Relaxed point defects in Mg2TeSe (R3m)

Each is one defect in a periodic cell, named by the atoms that it adds and removes. Nearby atoms may have rearranged, and its site needn't be the most stable one. Unless it was free, the lattice is the bulk crystal's, which may come from another functional.

Ti in place of one Mg atom (Mg23Se12Te12Ti, charge +2), loosely relaxed in r2SCAN+rVV10:
48
Lattice="-8.7358 2.5218 -7.1566 -2.1839 -8.8263 -7.1566 -10.9197 1.2609 7.1566" pbc="T T T"
Ti -10.904 -6.296 -14.277
Se -10.907 -6.3 -11.833
Mg -10.932 -3.675 -10.986
Te -4.261 -7.636 -8.186
Te -15.332 -3.771 -8.207
Te -10.907 -3.759 -8.225
Te -6.584 -3.799 -8.207
Te -8.745 0.126 -8.19
Mg -13.12 -5.013 -7.163
Mg -17.416 -5.097 -7.076
Mg -8.762 -5.055 -7.116
Mg -4.377 -4.979 -7.117
Mg -15.276 -1.251 -7.134
Mg -10.991 -1.268 -7.113
Mg -6.501 -1.299 -7.115
Se -8.768 -5.062 -4.554
Se -4.398 -5.054 -4.578
Se -13.099 -5.036 -4.585
Se -15.268 -1.25 -4.576
Se -10.915 -1.268 -4.577
Se -6.577 -1.281 -4.577
Se -13.108 2.532 -4.576
Se -17.442 -5.04 -4.527
Se -19.638 -1.244 -4.531
Mg -15.247 -6.325 -3.94
Mg -10.942 -6.322 -3.932
Mg -4.38 -2.528 -3.876
Mg -6.582 -6.306 -3.826
Mg -17.429 -2.499 -3.829
Mg -13.104 -2.515 -3.848
Mg -8.754 -2.545 -3.826
Mg -11.006 1.213 -3.823
Mg -6.463 1.197 -3.829
Mg -15.28 1.256 -3.847
Te -13.113 -2.535 -1.065
Te -4.364 -2.511 -1.099
Te -15.306 1.263 -1.063
Te -10.883 1.284 -1.065
Te -6.53 1.265 -1.069
Te -11 -6.357 -0.998
Te -8.754 -2.568 -1.05
Mg -13.087 0.011 -0.032
Mg -8.721 -0.031 -0.009
Mg -4.413 -0.047 0.045
Mg -10.946 -3.716 0.077
Se -13.11 -0.006 2.549
Se -8.725 -0.004 2.569
Mg -10.916 -1.224 3.21

Ti in place of one Mg atom (Mg23Se12Te12Ti, atomic moments summing to 1.6 μB), loosely relaxed in r2SCAN+rVV10:
48
Lattice="-8.7358 2.5218 -7.1566 -2.1839 -8.8263 -7.1566 -10.9197 1.2609 7.1566" pbc="T T T"
Se -10.918 -6.307 -11.735
Mg -10.922 -3.789 -10.994
Te -4.369 -7.565 -8.213
Te -15.285 -3.78 -8.208
Te -10.918 -3.782 -8.212
Te -6.552 -3.782 -8.213
Te -8.737 -0.003 -8.214
Mg -13.103 -5.046 -7.153
Mg -17.461 -5.05 -7.14
Mg -8.731 -5.043 -7.15
Mg -4.371 -5.044 -7.142
Mg -15.28 -1.259 -7.141
Mg -10.917 -1.262 -7.141
Mg -6.553 -1.263 -7.142
Mg -8.738 2.518 -7.143
Se -17.481 -5.045 -4.578
Se -13.139 -5.033 -4.588
Se -8.706 -5.029 -4.584
Se -4.364 -5.044 -4.577
Se -19.659 -1.276 -4.579
Se -15.293 -1.269 -4.578
Se -10.922 -1.263 -4.576
Se -6.548 -1.261 -4.577
Se -13.103 2.518 -4.575
Ti -10.921 -6.312 -3.862
Mg -15.307 -6.315 -3.839
Mg -6.536 -6.31 -3.833
Mg -17.473 -2.527 -3.838
Mg -13.109 -2.513 -3.835
Mg -8.731 -2.509 -3.834
Mg -4.37 -2.526 -3.835
Mg -15.277 1.245 -3.834
Mg -10.917 1.259 -3.844
Mg -6.554 1.258 -3.837
Te -13.107 -2.523 -1.053
Te -8.731 -2.527 -1.052
Te -4.362 -2.519 -1.052
Te -15.288 1.254 -1.052
Te -10.92 1.257 -1.062
Te -6.549 1.258 -1.055
Te -10.915 -6.307 -1.042
Mg -10.919 -3.778 0.015
Mg -13.102 -0.002 0.012
Mg -8.735 -0.006 0.003
Mg -4.365 0.002 0.017
Se -13.109 -0.009 2.577
Se -8.738 -0.046 2.568
Mg -10.934 -1.282 3.317

Ti in place of one Mg atom (Mg23Se12Te12Ti, charge -2, atomic moments summing to 1.5 μB), loosely relaxed in r2SCAN+rVV10:
48
Lattice="-8.7358 2.5218 -7.1566 -2.1839 -8.8263 -7.1566 -10.9197 1.2609 7.1566" pbc="T T T"
Se -11.067 -6.263 -11.457
Mg -10.932 -3.737 -10.957
Te -8.793 0.011 -8.374
Te -10.941 -3.786 -8.166
Te -15.528 -3.922 -8.131
Te -6.521 -3.497 -8.063
Te -4.068 -7.691 -8.017
Mg -8.639 -5.03 -7.262
Mg -4.454 -5.083 -7.174
Mg -13.215 -5.01 -7.205
Mg -15.309 -1.378 -7.184
Mg -10.882 -1.235 -7.156
Mg -18.081 -5.339 -6.82
Ti -8.233 2.277 -6.765
Se -8.696 -5.086 -4.676
Se -13.054 -5.052 -4.631
Se -4.376 -5.058 -4.571
Se -19.619 -1.335 -4.609
Se -15.25 -1.266 -4.608
Se -10.903 -1.276 -4.574
Se -13.132 2.545 -4.642
Se -17.227 -4.982 -4.383
Se -6.54 -1.412 -4.433
Mg -6.502 1.277 -4.303
Mg -10.87 -6.335 -3.992
Mg -15.279 1.258 -3.92
Mg -13.089 -2.552 -3.834
Mg -8.728 -2.607 -3.837
Mg -4.342 -2.571 -3.796
Mg -11.031 1.241 -3.807
Mg -15.148 -6.315 -3.658
Mg -6.554 -6.315 -3.741
Mg -17.387 -2.506 -3.679
Te -10.905 -6.277 -1.269
Te -6.443 1.298 -1.26
Te -15.211 1.253 -1.177
Te -13.129 -2.552 -1.035
Te -8.745 -2.538 -1.049
Te -4.389 -2.535 -1.004
Te -10.917 1.238 -1.021
Mg -8.603 0.046 -0.134
Mg -4.29 0.067 -0.071
Mg -10.929 -3.866 -0.031
Mg -13.127 -0.008 0.016
Mg -17.499 0.613 0.257
Se -8.719 -0.033 2.444
Se -13.104 0.003 2.583
Mg -10.899 -1.303 3.2

Ti in place of one Mg atom (Mg23Se12Te12Ti, charge -4, atomic moments summing to 1.5 μB), relaxed in r2SCAN+rVV10:
48
Lattice="-8.7358 2.5218 -7.1566 -2.1839 -8.8263 -7.1566 -10.9197 1.2609 7.1566" pbc="T T T"
Mg -10.818 -3.891 -11.515
Se -11.274 -6.483 -11.388
Te -10.873 -3.738 -8.422
Te -4.178 -7.716 -8.122
Te -15.537 -3.898 -8.138
Te -8.709 0.271 -8.057
Te -6.32 -3.782 -8.025
Mg -8.672 -5.018 -7.352
Mg -13.132 -4.927 -7.357
Mg -10.82 -1.257 -7.232
Mg -6.572 -1.148 -7.08
Mg -18.247 -5.18 -6.786
Ti -21.368 -4.68 -6.647
Se -13.069 -5.037 -4.771
Se -8.683 -5.004 -4.772
Se -10.936 -1.365 -4.636
Se -15.194 -1.208 -4.628
Se -13.21 2.555 -4.625
Se -6.564 -1.297 -4.511
Se -4.453 -5.008 -4.438
Se -17.181 -4.917 -4.4
Se -19.374 -1.089 -4.368
Mg -6.614 1.449 -4.391
Mg -10.854 -6.275 -4.185
Mg -13.101 -2.587 -3.869
Mg -6.609 -6.271 -3.753
Mg -8.72 -2.56 -3.769
Mg -4.406 -2.517 -3.775
Mg -11.182 1.101 -3.784
Mg -15.348 1.289 -3.847
Mg -15.151 -6.283 -3.739
Mg -17.299 -2.447 -3.661
Te -10.873 -6.235 -1.519
Te -6.519 1.27 -1.281
Te -13.033 -2.476 -1.1
Te -15.282 1.315 -1.063
Te -8.943 -2.666 -1
Te -4.393 -2.538 -0.981
Te -10.971 1.247 -0.995
Mg -8.672 -0.078 -0.195
Mg -6.657 -3.842 -0.058
Mg -4.359 0.073 -0.065
Mg -13.157 -0.004 0.068
Mg -14.956 -3.982 0.193
Mg -11.475 -4.334 0.392
Se -8.715 0.018 2.396
Se -13.093 -0.007 2.645
Mg -10.82 -1.17 3.475

Ti in place of one Mg atom (Mg23Se12Te12Ti, charge -3, atomic moments summing to 1.9 μB), loosely relaxed in r2SCAN+rVV10:
48
Lattice="-8.7358 2.5218 -7.1566 -2.1839 -8.8263 -7.1566 -10.9197 1.2609 7.1566" pbc="T T T"
Se -11.132 -6.459 -11.34
Mg -10.884 -3.902 -11.298
Te -10.919 -3.769 -8.353
Te -8.799 0.119 -8.289
Te -15.498 -3.905 -8.145
Te -6.531 -3.45 -8.056
Te -4.067 -7.648 -8.007
Mg -13.153 -4.981 -7.275
Mg -8.663 -4.99 -7.305
Mg -4.464 -5.056 -7.169
Mg -15.328 -1.364 -7.191
Mg -10.869 -1.281 -7.198
Mg -18.136 -5.32 -6.755
Ti -21.268 -5.087 -6.664
Se -13.048 -5.055 -4.688
Se -8.688 -5.074 -4.717
Se -4.383 -5.077 -4.57
Se -19.56 -1.264 -4.555
Se -15.234 -1.256 -4.612
Se -10.929 -1.347 -4.603
Se -13.15 2.529 -4.632
Se -6.556 -1.418 -4.409
Se -17.195 -4.952 -4.332
Mg -6.531 1.296 -4.28
Mg -10.86 -6.323 -4.055
Mg -15.297 1.258 -3.902
Mg -6.556 -6.317 -3.757
Mg -13.104 -2.585 -3.833
Mg -8.739 -2.619 -3.808
Mg -4.358 -2.593 -3.791
Mg -11.108 1.15 -3.773
Mg -17.371 -2.474 -3.665
Mg -15.132 -6.31 -3.643
Te -10.809 -6.264 -1.366
Te -15.195 1.283 -1.164
Te -6.415 1.297 -1.224
Te -8.819 -2.581 -1.019
Te -13.123 -2.539 -1.037
Te -4.39 -2.546 -0.999
Te -10.922 1.219 -0.989
Mg -8.593 0.015 -0.145
Mg -4.248 0.067 -0.063
Mg -11.025 -3.982 0.047
Mg -13.139 -0.009 0.04
Mg -17.489 0.691 0.297
Se -8.716 -0.03 2.432
Se -13.114 -0.01 2.607
Mg -10.891 -1.272 3.273

Ti in place of one Mg atom (Mg23Se12Te12Ti, charge -1, atomic moments summing to 2 μB), relaxed in r2SCAN+rVV10:
48
Lattice="-8.7358 2.5218 -7.1566 -2.1839 -8.8263 -7.1566 -10.9197 1.2609 7.1566" pbc="T T T"
Se -10.923 -6.311 -11.796
Mg -10.916 -3.793 -11.053
Te -10.91 -3.746 -8.292
Te -4.367 -7.58 -8.207
Te -15.182 -3.839 -8.161
Te -6.657 -3.847 -8.196
Te -8.742 0.001 -8.207
Mg -17.472 -5.008 -7.211
Mg -4.417 -5.037 -7.173
Mg -10.924 -1.27 -7.152
Mg -6.566 -1.312 -7.168
Mg -12.923 -5.134 -7.046
Mg -8.905 -5.138 -7.044
Se -17.507 -5.03 -4.632
Se -4.352 -5.039 -4.605
Se -19.656 -1.303 -4.634
Se -15.307 -1.273 -4.593
Se -10.92 -1.278 -4.587
Se -6.533 -1.257 -4.601
Se -13.115 2.523 -4.586
Se -13.237 -4.976 -4.535
Se -8.592 -4.962 -4.535
Ti -10.912 -6.292 -4.214
Mg -10.928 1.25 -3.89
Mg -6.557 1.262 -3.891
Mg -15.35 -6.298 -3.84
Mg -6.503 -6.302 -3.787
Mg -17.481 -2.531 -3.823
Mg -13.132 -2.495 -3.826
Mg -8.703 -2.486 -3.783
Mg -4.365 -2.528 -3.836
Mg -15.279 1.222 -3.822
Te -10.88 -6.281 -1.237
Te -10.946 1.247 -1.121
Te -6.511 1.255 -1.13
Te -13.12 -2.525 -1.038
Te -4.383 -2.533 -1.05
Te -8.732 -2.389 -1.002
Te -15.294 1.243 -1.034
Mg -13.024 -7.525 -0.059
Mg -10.882 -3.801 -0.056
Mg -6.596 -3.804 -0.015
Mg -13.092 0.001 0.016
Mg -4.377 -0.004 0.007
Mg -8.724 0.216 0.12
Se -8.741 -0.143 2.629
Se -13.104 -0.007 2.586
Mg -10.936 -1.323 3.317

Ti in place of one Mg atom (Mg23Se12Te12Ti, charge +1, atomic moments summing to 0.9 μB), loosely relaxed in r2SCAN+rVV10:
48
Lattice="-8.7358 2.5218 -7.1566 -2.1839 -8.8263 -7.1566 -10.9197 1.2609 7.1566" pbc="T T T"
Se -10.886 -6.279 -11.732
Mg -10.922 -3.7 -10.973
Te -4.333 -7.623 -8.219
Te -15.309 -3.782 -8.203
Te -10.91 -3.761 -8.207
Te -6.573 -3.792 -8.202
Te -8.767 0.06 -8.228
Mg -17.443 -5.077 -7.108
Mg -13.106 -5.023 -7.149
Mg -8.754 -5.047 -7.115
Mg -4.375 -5.029 -7.136
Mg -15.297 -1.26 -7.136
Mg -10.971 -1.25 -7.126
Mg -6.543 -1.271 -7.135
Ti -8.745 2.513 -7.084
Se -4.387 -5.05 -4.582
Se -13.09 -5.034 -4.578
Se -15.28 -1.254 -4.575
Se -10.917 -1.253 -4.575
Se -6.57 -1.269 -4.581
Se -19.642 -1.245 -4.553
Se -13.101 2.528 -4.573
Se -8.756 -5.052 -4.549
Se -17.447 -5.04 -4.547
Mg -15.255 -6.311 -3.9
Mg -10.932 -6.312 -3.858
Mg -4.376 -2.524 -3.868
Mg -6.568 -6.304 -3.823
Mg -17.45 -2.509 -3.828
Mg -13.103 -2.513 -3.842
Mg -8.749 -2.53 -3.825
Mg -10.96 1.243 -3.822
Mg -6.485 1.223 -3.817
Mg -15.281 1.259 -3.841
Te -13.121 -2.527 -1.06
Te -4.392 -2.522 -1.084
Te -15.302 1.256 -1.059
Te -10.899 1.278 -1.057
Te -6.541 1.269 -1.051
Te -10.95 -6.329 -0.997
Te -8.755 -2.538 -1.048
Mg -10.943 -3.749 0.042
Mg -13.097 0.007 -0.015
Mg -8.726 -0.011 0.005
Mg -4.394 -0.031 0.031
Se -13.107 0 2.557
Se -8.722 0.007 2.576
Mg -10.911 -1.234 3.247

One Se vacancy (Mg24Se11Te12, charge +2), relaxed in r2SCAN+rVV10:
47
Lattice="-8.7358 2.5218 -7.1566 -2.1839 -8.8263 -7.1566 -10.9197 1.2609 7.1566" pbc="T T T"
Mg -10.89 -3.02 -10.733
Te -4.491 -7.505 -8.227
Te -15.296 -3.762 -8.206
Te -10.916 -3.832 -8.17
Te -6.522 -3.763 -8.234
Te -8.751 -0.133 -8.228
Mg -17.444 -5.081 -7.17
Mg -13.154 -5.023 -7.135
Mg -8.662 -4.995 -7.128
Mg -15.272 -1.25 -7.138
Mg -10.991 -1.283 -7.125
Se -13.062 -5.094 -4.582
Se -17.377 -5.012 -4.61
Se -8.686 -5.01 -4.585
Se -4.397 -5.031 -4.614
Se -10.972 -1.365 -4.579
Se -6.558 -1.285 -4.614
Se -19.583 -1.192 -4.613
Se -15.264 -1.244 -4.583
Se -13.224 2.534 -4.577
Mg -15.225 -6.293 -3.87
Mg -10.838 -6.255 -3.858
Mg -13.16 -2.621 -3.854
Mg -4.413 -2.544 -3.883
Mg -15.405 1.267 -3.853
Mg -6.563 -6.299 -3.8
Mg -17.424 -2.492 -3.833
Mg -8.739 -2.527 -3.8
Mg -11.667 0.833 -3.552
Mg -5.878 0.91 -3.573
Te -10.864 -6.273 -1.054
Te -13.087 -2.468 -1.083
Te -4.372 -2.517 -1.104
Te -15.234 1.253 -1.081
Te -8.722 -2.536 -1.049
Te -10.889 1.28 -1.02
Te -6.599 1.297 -1.013
Mg -15.242 -3.718 -0.018
Mg -10.941 -3.74 -0.017
Mg -8.744 -0.051 0.022
Mg -17.396 0.013 -0.019
Mg -4.427 -0.04 0.033
Mg -13.075 0.019 0.073
Se -13.127 -0.01 2.627
Se -8.762 0.065 2.575
Mg -10.883 -1.21 3.284
Mg -10.961 1.24 6.419

One Se vacancy (Mg24Se11Te12, charge -2), relaxed in r2SCAN+rVV10:
47
Lattice="-8.7358 2.5218 -7.1566 -2.1839 -8.8263 -7.1566 -10.9197 1.2609 7.1566" pbc="T T T"
Mg -11.312 -4.236 -11.069
Te -8.732 0.041 -8.252
Te -15.315 -3.803 -8.205
Te -6.545 -3.794 -8.211
Te -10.944 -3.736 -8.227
Te -4.135 -7.715 -8.005
Mg -8.775 -5.067 -7.204
Mg -17.511 -5.052 -7.062
Mg -4.373 -5.113 -7.145
Mg -13.087 -5.032 -7.121
Mg -10.877 -1.216 -7.117
Mg -6.596 -1.24 -7.12
Mg -8.401 2.286 -6.453
Se -8.795 -5.042 -4.612
Se -4.445 -4.99 -4.586
Se -19.783 -1.43 -4.559
Se -6.523 -1.404 -4.576
Se -15.299 -1.254 -4.583
Se -10.869 -1.044 -4.554
Se -17.294 -5.072 -4.509
Se -13.059 -4.971 -4.544
Mg -6.632 1.26 -4.279
Mg -10.699 1.901 -3.951
Mg -6.589 -6.272 -3.858
Mg -8.779 -2.492 -3.864
Mg -15.333 1.274 -3.853
Mg -10.935 -6.331 -3.811
Mg -17.508 -2.56 -3.844
Mg -4.338 -2.53 -3.829
Mg -13.02 -2.398 -3.844
Mg -15.164 -6.308 -3.663
Te -6.569 1.294 -1.287
Te -15.3 1.262 -1.054
Te -10.905 1.295 -1.108
Te -10.96 -6.355 -1.03
Te -13.11 -2.507 -1.046
Te -8.771 -2.538 -1.046
Te -4.367 -2.495 -1.034
Mg -8.696 0.038 -0.058
Mg -4.389 0.098 -0.062
Mg -10.95 -3.845 0.04
Mg -6.553 -3.787 -0.004
Mg -13.077 0.038 -0.001
Se -8.792 -0.031 2.528
Se -4.509 0.068 2.514
Se -13.074 0.022 2.576
Mg -10.969 -1.396 3.289

One Se vacancy (Mg24Se11Te12, charge -1, atomic moments summing to 0.2 μB), relaxed in r2SCAN+rVV10:
47
Lattice="-8.7358 2.5218 -7.1566 -2.1839 -8.8263 -7.1566 -10.9197 1.2609 7.1566" pbc="T T T"
Mg -11.13 -4.103 -11.104
Te -10.939 -3.76 -8.268
Te -15.301 -3.782 -8.219
Te -6.551 -3.82 -8.21
Te -8.714 0.073 -8.165
Te -4.189 -7.68 -8.069
Mg -8.783 -5.067 -7.181
Mg -4.36 -5.099 -7.152
Mg -10.894 -1.232 -7.161
Mg -17.471 -5.049 -7.104
Mg -13.091 -5.023 -7.128
Mg -6.564 -1.283 -7.148
Mg -8.589 2.409 -6.502
Se -13.081 -4.991 -4.552
Se -8.807 -5.042 -4.592
Se -4.413 -5.023 -4.59
Se -6.532 -1.352 -4.591
Se -15.3 -1.251 -4.586
Se -10.888 -1.094 -4.585
Se -13.169 2.58 -4.636
Se -17.374 -5.071 -4.539
Se -19.75 -1.373 -4.538
Mg -6.616 1.259 -4.129
Mg -10.736 1.632 -3.983
Mg -6.592 -6.265 -3.864
Mg -8.77 -2.493 -3.862
Mg -15.298 1.278 -3.852
Mg -10.957 -6.33 -3.763
Mg -17.494 -2.549 -3.843
Mg -4.341 -2.533 -3.848
Mg -13.053 -2.429 -3.84
Mg -15.213 -6.316 -3.719
Te -6.584 1.277 -1.23
Te -8.771 -2.532 -1.055
Te -4.372 -2.497 -1.057
Te -15.284 1.255 -1.058
Te -10.895 1.312 -1.139
Te -10.984 -6.37 -0.955
Te -13.098 -2.512 -1.049
Mg -4.383 0.077 -0.059
Mg -10.937 -3.827 0.05
Mg -6.556 -3.772 -0.004
Mg -13.059 0.031 -0.014
Mg -8.728 0.024 -0.03
Se -13.068 0.011 2.567
Se -8.77 -0.017 2.556
Mg -10.945 -1.337 3.353

One Se vacancy (Mg48Se23Te24), relaxed in r2SCAN+rVV10:
95
Lattice="4.3679 -12.609 -7.1566 8.7358 -10.0872 7.1566 -10.9197 -11.3481 0" pbc="T T T"
Mg 4.363 -12.613 -6.66
Se -2.206 -23.954 -4.567
Se -4.376 -20.195 -4.569
Se 0.003 -20.167 -4.574
Se -2.184 -16.396 -4.583
Se 2.196 -16.373 -4.594
Se 6.545 -16.383 -4.58
Se 0.025 -12.61 -4.595
Se 2.19 -8.839 -4.586
Mg -4.438 -25.184 -3.911
Mg -6.556 -21.519 -3.913
Mg 2.275 -13.819 -3.946
Mg -0.003 -10.089 -3.855
Mg -0.014 -25.222 -3.827
Mg -2.179 -21.431 -3.824
Mg 2.18 -21.439 -3.827
Mg -4.368 -17.662 -3.828
Mg 4.365 -17.655 -3.847
Mg 0.01 -17.639 -3.839
Mg -2.165 -13.872 -3.846
Te 2.207 -13.86 -1.152
Te 2.19 -29.001 -1.053
Te 4.361 -25.221 -1.062
Te 6.561 -21.438 -1.071
Te 0.009 -17.652 -1.055
Te 4.356 -17.668 -1.055
Te 8.732 -17.652 -1.056
Te -2.171 -13.871 -1.063
Te 6.524 -13.857 -1.115
Te -0.012 -10.087 -1.067
Te 4.371 -10.119 -1.115
Te -2.188 -6.304 -1.062
Te 2.187 -6.31 -1.055
Te -0.006 -25.211 -1.043
Te 11.007 -21.486 -0.96
Te -2.18 -21.432 -1.041
Te 2.178 -21.441 -1.039
Te -4.355 -17.664 -1.044
Te -6.545 -13.874 -1.041
Te -4.383 -10.089 -1.044
Te 0.003 -2.422 -0.961
Mg 4.367 -30.284 0.022
Mg 2.178 -26.48 0.017
Mg 6.544 -26.489 0.006
Mg -0.005 -22.694 0.047
Mg 4.374 -22.698 0.01
Mg 8.752 -22.69 -0.009
Mg -2.169 -18.913 0.039
Mg 2.172 -18.924 0.041
Mg 6.551 -18.92 0.008
Mg 10.916 -18.93 0.001
Mg -4.355 -15.136 0.013
Mg 0.03 -15.118 -0.026
Mg 4.358 -15.135 -0.014
Mg 8.713 -15.115 0.001
Mg -2.194 -11.351 0.012
Mg 2.178 -11.356 -0.02
Mg -6.57 -11.342 0.024
Mg 6.553 -11.349 0.013
Mg -4.372 -7.565 0.015
Mg -0.004 -7.564 0.006
Mg 4.378 -7.593 0
Mg -2.165 -3.776 -0.009
Mg 2.168 -3.782 0.005
Se 0.016 -15.123 2.547
Se 2.183 -11.353 2.547
Se 2.188 -26.48 2.585
Se 0.004 -22.695 2.615
Se 4.38 -22.699 2.578
Se -2.173 -18.914 2.608
Se 2.158 -18.931 2.614
Se 6.543 -18.916 2.576
Se -4.36 -15.132 2.581
Se 4.359 -15.136 2.554
Se 8.723 -15.103 2.583
Se -2.195 -11.352 2.581
Se 6.549 -11.353 2.584
Se -0.004 -7.571 2.574
Se 4.394 -7.59 2.585
Mg -0.004 -27.74 3.313
Mg 2.194 -23.957 3.332
Mg 4.359 -20.179 3.33
Mg -6.549 -16.397 3.312
Mg -2.168 -16.385 3.317
Mg 2.18 -16.4 3.322
Mg 6.546 -16.391 3.312
Mg -0.002 -12.608 3.31
Mg 4.362 -12.616 3.305
Mg 2.187 -8.831 3.305
Mg -2.183 -23.932 3.392
Mg -4.339 -20.19 3.391
Mg -0.02 -20.189 3.419
Te 2.174 -16.406 6.103
Te 4.36 -12.618 6.088
Te -0.083 -20.226 6.225

One Se vacancy (Mg48Se23Te24, charge +1, atomic moments summing to 0.2 μB), relaxed in r2SCAN+rVV10:
95
Lattice="4.3679 -12.609 -7.1566 8.7358 -10.0872 7.1566 -10.9197 -11.3481 0" pbc="T T T"
Mg 4.348 -12.622 -7.027
Se -2.111 -23.95 -4.586
Se 0.001 -20.197 -4.584
Se -4.321 -20.12 -4.585
Se 2.162 -16.462 -4.602
Se 6.572 -16.473 -4.597
Se -2.175 -16.376 -4.581
Se -0.073 -12.589 -4.606
Mg -4.02 -25.429 -3.759
Mg 0.069 -25.233 -3.823
Mg -2.161 -21.429 -3.808
Mg 2.189 -21.446 -3.831
Mg -6.56 -21.031 -3.761
Mg -0.037 -17.698 -3.829
Mg 4.36 -17.694 -3.824
Mg -4.355 -17.592 -3.821
Mg 1.867 -14.05 -3.8
Mg -2.248 -13.865 -3.835
Mg -0.04 -10.07 -3.836
Te 2.183 -28.993 -1.058
Te 4.357 -25.218 -1.057
Te 2.166 -21.439 -1.051
Te 6.53 -21.433 -1.072
Te -0.005 -17.653 -1.051
Te 4.345 -17.675 -1.053
Te 8.714 -17.637 -1.068
Te -6.545 -13.885 -1.052
Te -2.182 -13.879 -1.057
Te 2.204 -13.858 -1.093
Te 6.515 -13.853 -1.066
Te -4.366 -10.093 -1.064
Te -0.017 -10.09 -1.069
Te 4.369 -10.128 -1.067
Te -2.186 -6.322 -1.072
Te 2.191 -6.332 -1.065
Te -0.013 -25.214 -1.044
Te -2.176 -21.426 -1.038
Te 10.929 -21.449 -0.993
Te -4.366 -17.667 -1.042
Te -0.004 -2.51 -0.992
Mg -0.014 -30.237 -0.024
Mg 4.369 -30.243 -0.003
Mg 2.176 -26.472 0.017
Mg 6.535 -26.482 0.008
Mg -4.34 -22.681 0.032
Mg -0.001 -22.698 0.043
Mg 4.352 -22.697 0.008
Mg 8.7 -22.705 -0.023
Mg -2.178 -18.907 0.044
Mg 2.159 -18.931 0.037
Mg 6.543 -18.918 0.004
Mg -8.722 -15.159 -0.015
Mg 4.352 -15.167 0.005
Mg -4.36 -15.142 0.019
Mg 0.006 -15.13 0.005
Mg 8.721 -15.12 0.014
Mg -6.535 -11.362 -0.003
Mg -2.193 -11.359 0.012
Mg 2.149 -11.342 0.004
Mg -4.369 -7.575 0.007
Mg -0.004 -7.57 0.006
Mg 4.375 -7.584 0.016
Mg -2.207 -3.807 -0.018
Se 2.175 -26.476 2.583
Se -0.018 -22.692 2.61
Se 4.334 -22.69 2.573
Se -2.183 -18.919 2.61
Se 2.158 -18.921 2.603
Se 6.531 -18.91 2.565
Se 10.863 -18.856 2.551
Se -4.362 -15.138 2.584
Se 0.007 -15.13 2.566
Se 4.354 -15.132 2.559
Se 8.7 -15.097 2.578
Se 2.187 -11.358 2.558
Se 6.545 -11.351 2.589
Se -2.157 -11.35 2.574
Se 0 -7.58 2.568
Se 4.384 -7.612 2.581
Mg -0.037 -27.679 3.314
Mg 2.166 -23.954 3.322
Mg 4.35 -20.173 3.313
Mg -6.511 -16.453 3.313
Mg -2.171 -16.392 3.315
Mg 2.177 -16.397 3.316
Mg 6.532 -16.392 3.306
Mg 0.012 -12.617 3.32
Mg 4.36 -12.617 3.307
Mg 2.179 -8.842 3.308
Mg -2.196 -23.939 3.357
Mg -4.351 -20.19 3.356
Mg -0.015 -20.182 3.374
Te 2.19 -16.394 6.097
Te 4.353 -12.62 6.087
Te -0.03 -20.194 6.188

As in place of one Se atom (AsMg24Se11Te12, charge +1), relaxed in r2SCAN+rVV10:
48
Lattice="-8.7358 2.5218 -7.1566 -2.1839 -8.8263 -7.1566 -10.9197 1.2609 7.1566" pbc="T T T"
As -10.482 -6.052 -11.952
Mg -10.82 -3.616 -10.994
Te -4.545 -7.506 -8.256
Te -8.776 -0.181 -8.258
Te -11.004 -3.891 -8.225
Te -15.483 -3.782 -8.235
Te -6.515 -3.76 -8.204
Mg -13.27 -5.046 -7.218
Mg -8.704 -5.027 -7.238
Mg -10.976 -1.387 -7.185
Mg -15.287 -1.262 -7.157
Mg -4.353 -5.026 -7.105
Te -20.138 -4.064 -7.134
Mg -6.533 -1.254 -7.105
Mg -9.429 2.123 -7.095
Mg -17.537 -5.11 -6.978
Se -13.061 -5.016 -4.626
Se -8.672 -5.009 -4.646
Se -4.331 -5 -4.553
Se -6.496 -1.25 -4.554
Se -15.213 -1.22 -4.597
Se -10.861 -1.24 -4.624
Se -13.055 2.559 -4.623
Mg -10.861 -6.272 -4.47
Se -17.285 -5.01 -4.469
Se -19.533 -1.118 -4.468
Mg -10.889 1.276 -3.956
Mg -6.501 -6.283 -3.858
Mg -13.045 -2.477 -3.854
Mg -8.69 -2.491 -3.858
Mg -15.219 1.287 -3.855
Mg -15.183 -6.337 -3.844
Mg -17.38 -2.47 -3.818
Mg -4.317 -2.492 -3.844
Mg -6.357 1.264 -3.838
Te -10.918 1.261 -1.169
Te -8.831 -2.695 -1.08
Te -13.089 -2.561 -1.074
Te -4.369 -2.521 -1.059
Te -6.687 1.24 -1.069
Te -15.318 1.291 -1.077
Mg -8.821 -0.146 -0.062
Mg -13.111 -0.002 -0.077
Mg -4.505 0.014 -0.027
Mg -11.009 -3.809 0.179
Se -13.062 0.024 2.502
Se -8.69 0.021 2.53
Mg -10.895 -1.155 3.31
